Relaxed structures: Fm-3m NaCl(110) on C2/m Sb2AsS2(20-1)

4 cells of NaCl(110) on 2 of Sb2AsS2(20-1), with [1-10] along [010]; the film is strained by +3.0% and +0.5% in the plane and −0.8% along its normal. The learned potential PET-MAD placed the film on the substrate, for up to three pairs of terminations. DFT then relaxed up to 6 Å on each side of the interface, with the rest of the substrate held and the rest of the film rigid, and the same atoms of each slab alone.

The interface (20 As, 40 Cl, 40 Na, 40 S and 40 Sb atoms), relaxed in r2SCAN+rVV10:
180
Lattice="3.9435 0 0 0 22.8737 0 0 0 60.48" pbc="T T F"
Sb 1.966 3.237 7.898
Sb 3.937 14.673 7.898
S 0 0.344 8.077
As 3.937 5.046 8.096
Sb 0.001 9.792 8.094
S 1.972 11.781 8.077
As 1.966 16.483 8.096
Sb 1.973 21.229 8.094
S 1.972 7.943 8.335
S 0 19.38 8.335
S 1.973 2.508 10.25
S 0.001 13.945 10.25
Sb 0 0.656 10.489
As 3.938 5.412 10.491
S 0.003 10.097 10.514
Sb 1.972 12.093 10.489
As 1.966 16.848 10.491
S 1.975 21.534 10.514
Sb 1.966 7.231 10.717
Sb 3.938 18.668 10.717
Sb 0 3.336 13.271
Sb 1.972 14.772 13.271
S 1.972 0.44 13.51
As 1.972 5.158 13.521
Sb 1.972 9.87 13.528
S 0 11.877 13.51
As 0 16.595 13.521
Sb 0 21.307 13.528
S 0 8.025 13.788
S 1.972 19.462 13.788
S 0 2.624 15.67
S 1.972 14.061 15.67
Sb 1.972 0.779 15.93
As 1.972 5.491 15.937
S 1.972 10.209 15.948
Sb 0 12.216 15.93
As 0 16.928 15.937
S 0 21.646 15.948
Sb 0 7.313 16.187
Sb 1.972 18.75 16.187
Sb 1.972 3.448 18.705
Sb 0 14.885 18.705
S 0 0.552 18.945
S 1.972 11.989 18.945
As 0 5.27 18.956
Sb 0 9.982 18.962
As 1.972 16.707 18.956
Sb 1.972 21.419 18.962
S 1.972 8.138 19.222
S 0 19.574 19.222
S 1.972 2.736 21.105
S 0 14.173 21.105
Sb 0 0.891 21.365
As 0 5.604 21.371
S 0 10.322 21.382
Sb 1.972 12.328 21.365
As 1.972 17.041 21.371
S 1.972 21.759 21.382
Sb 1.972 7.426 21.622
Sb 0 18.863 21.622
Sb 0 3.561 24.14
Sb 1.972 14.998 24.14
S 1.972 0.665 24.379
As 1.972 5.383 24.39
Sb 1.972 10.095 24.397
S 0 12.102 24.379
As 0 16.82 24.39
Sb 0 21.532 24.397
S 0 8.25 24.657
S 1.972 19.687 24.657
S 0 2.849 26.539
S 1.972 14.286 26.539
Sb 1.972 1.004 26.799
As 1.972 5.716 26.805
S 1.972 10.434 26.817
Sb 0 12.441 26.799
As 0 17.153 26.805
S 0 21.871 26.817
Sb 0 7.539 27.056
Sb 1.972 18.975 27.056
Sb 1.986 3.715 29.637
Sb 3.934 15.163 29.567
S 1.964 12.222 29.702
Sb 3.892 10.216 29.815
As 1.964 16.977 29.793
Sb 2.022 21.692 29.845
S 0.017 0.801 29.868
As 0.013 5.529 29.873
S 1.957 8.363 29.998
S 0.021 19.833 30.075
S 1.992 2.982 32.037
S 3.93 14.449 31.981
Sb 1.971 12.576 32.119
As 1.976 17.286 32.201
Sb 0.017 1.118 32.301
As 0.004 5.877 32.282
S 3.925 10.567 32.256
S 1.996 22.011 32.278
Sb 1.973 7.704 32.397
Sb 0.006 19.099 32.435
Na 2.12 4.043 34.957
Na 2.159 9.841 35.03
Na 2.155 15.56 34.991
Cl 2.096 1.189 35.116
Na 2.12 21.211 35.106
Cl 2.168 12.685 35.204
Cl 2.135 6.825 35.267
Cl 2.123 18.416 35.252
Cl 0.152 4.032 36.93
Cl 0.179 9.785 36.937
Cl 0.175 15.528 36.935
Na 0.137 1.216 36.99
Na 0.186 12.673 37.028
Cl 0.15 21.246 36.994
Na 0.164 6.893 37.063
Na 0.155 18.381 37.065
Na 2.129 4.055 38.921
Na 2.141 9.791 38.938
Na 2.14 15.517 38.931
Cl 2.124 1.212 38.976
Cl 2.135 6.931 39.003
Cl 2.144 12.652 38.987
Cl 2.131 18.373 39.009
Na 2.128 21.242 38.962
Na 0.162 1.216 40.919
Cl 0.162 4.075 40.919
Na 0.162 6.934 40.919
Cl 0.162 9.793 40.919
Na 0.162 12.652 40.919
Cl 0.162 15.512 40.919
Na 0.162 18.371 40.919
Cl 0.162 21.23 40.919
Cl 2.134 1.216 42.865
Na 2.134 4.075 42.865
Cl 2.134 6.934 42.865
Na 2.134 9.793 42.865
Cl 2.134 12.652 42.865
Na 2.134 15.512 42.865
Cl 2.134 18.371 42.865
Na 2.134 21.23 42.865
Na 0.162 1.216 44.812
Cl 0.162 4.075 44.812
Na 0.162 6.934 44.812
Cl 0.162 9.793 44.812
Na 0.162 12.652 44.812
Cl 0.162 15.512 44.812
Na 0.162 18.371 44.812
Cl 0.162 21.23 44.812
Cl 2.134 1.216 46.758
Na 2.134 4.075 46.758
Cl 2.134 6.934 46.758
Na 2.134 9.793 46.758
Cl 2.134 12.652 46.758
Na 2.134 15.512 46.758
Cl 2.134 18.371 46.758
Na 2.134 21.23 46.758
Na 0.159 1.216 48.674
Cl 0.163 4.075 48.719
Na 0.159 6.935 48.674
Cl 0.163 9.793 48.719
Na 0.159 12.653 48.674
Cl 0.163 15.511 48.719
Na 0.159 18.371 48.674
Cl 0.163 21.23 48.719
Cl 2.133 1.215 50.638
Cl 2.133 6.934 50.638
Cl 2.133 12.652 50.638
Cl 2.133 18.37 50.638
Na 2.139 4.078 50.725
Na 2.139 9.797 50.725
Na 2.139 15.515 50.725
Na 2.139 21.234 50.725
Na 0.158 1.22 52.427
Na 0.158 6.939 52.427
Na 0.158 12.657 52.427
Na 0.158 18.376 52.427
Cl 0.167 4.074 52.612
Cl 0.167 9.792 52.612
Cl 0.167 15.511 52.612
Cl 0.167 21.229 52.612

The strained slab of Fm-3m NaCl(110) alone (40 Cl and 40 Na atoms), relaxed in r2SCAN+rVV10:
80
Lattice="3.9435 0 0 0 22.8737 0 0 0 30.72" pbc="T T F"
Cl 2.136 1.219 6.587
Cl 2.138 6.937 6.585
Cl 2.139 12.655 6.585
Cl 2.133 18.373 6.586
Na 2.132 4.078 6.771
Na 2.132 9.793 6.769
Na 2.13 15.514 6.769
Na 2.131 21.236 6.768
Na 0.167 1.218 8.471
Na 0.165 6.938 8.468
Na 0.168 12.654 8.467
Na 0.162 18.373 8.468
Cl 0.162 4.079 8.563
Cl 0.162 9.798 8.561
Cl 0.16 15.516 8.563
Cl 0.16 21.234 8.561
Cl 2.135 1.22 10.485
Na 2.133 4.078 10.527
Cl 2.135 6.939 10.484
Na 2.133 9.799 10.526
Cl 2.135 12.657 10.484
Na 2.133 15.516 10.526
Cl 2.134 18.376 10.485
Na 2.133 21.231 10.526
Na 0.162 1.222 12.442
Cl 0.162 4.081 12.442
Na 0.162 6.94 12.442
Cl 0.162 9.8 12.442
Na 0.162 12.659 12.442
Cl 0.162 15.518 12.442
Na 0.162 18.377 12.442
Cl 0.162 21.236 12.442
Cl 2.134 1.222 14.389
Na 2.134 4.081 14.389
Cl 2.134 6.94 14.389
Na 2.134 9.8 14.389
Cl 2.134 12.659 14.389
Na 2.134 15.518 14.389
Cl 2.134 18.377 14.389
Na 2.134 21.236 14.389
Na 0.162 1.222 16.335
Cl 0.162 4.081 16.335
Na 0.162 6.94 16.335
Cl 0.162 9.8 16.335
Na 0.162 12.659 16.335
Cl 0.162 15.518 16.335
Na 0.162 18.377 16.335
Cl 0.162 21.236 16.335
Cl 2.134 1.222 18.281
Na 2.134 4.081 18.281
Cl 2.134 6.94 18.281
Na 2.134 9.8 18.281
Cl 2.134 12.659 18.281
Na 2.134 15.518 18.281
Cl 2.134 18.377 18.281
Na 2.134 21.236 18.281
Na 0.159 1.222 20.198
Cl 0.163 4.081 20.243
Na 0.159 6.941 20.198
Cl 0.163 9.799 20.243
Na 0.159 12.659 20.198
Cl 0.163 15.518 20.243
Na 0.159 18.378 20.198
Cl 0.163 21.236 20.243
Cl 2.133 1.222 22.162
Na 2.14 4.085 22.249
Cl 2.133 6.94 22.162
Na 2.14 9.803 22.249
Cl 2.133 12.659 22.162
Na 2.14 15.522 22.249
Cl 2.133 18.377 22.162
Na 2.14 21.24 22.249
Na 0.159 1.227 23.95
Na 0.159 6.945 23.95
Na 0.159 12.664 23.95
Na 0.159 18.382 23.95
Cl 0.167 4.08 24.136
Cl 0.167 9.799 24.136
Cl 0.167 15.517 24.136
Cl 0.167 21.235 24.136
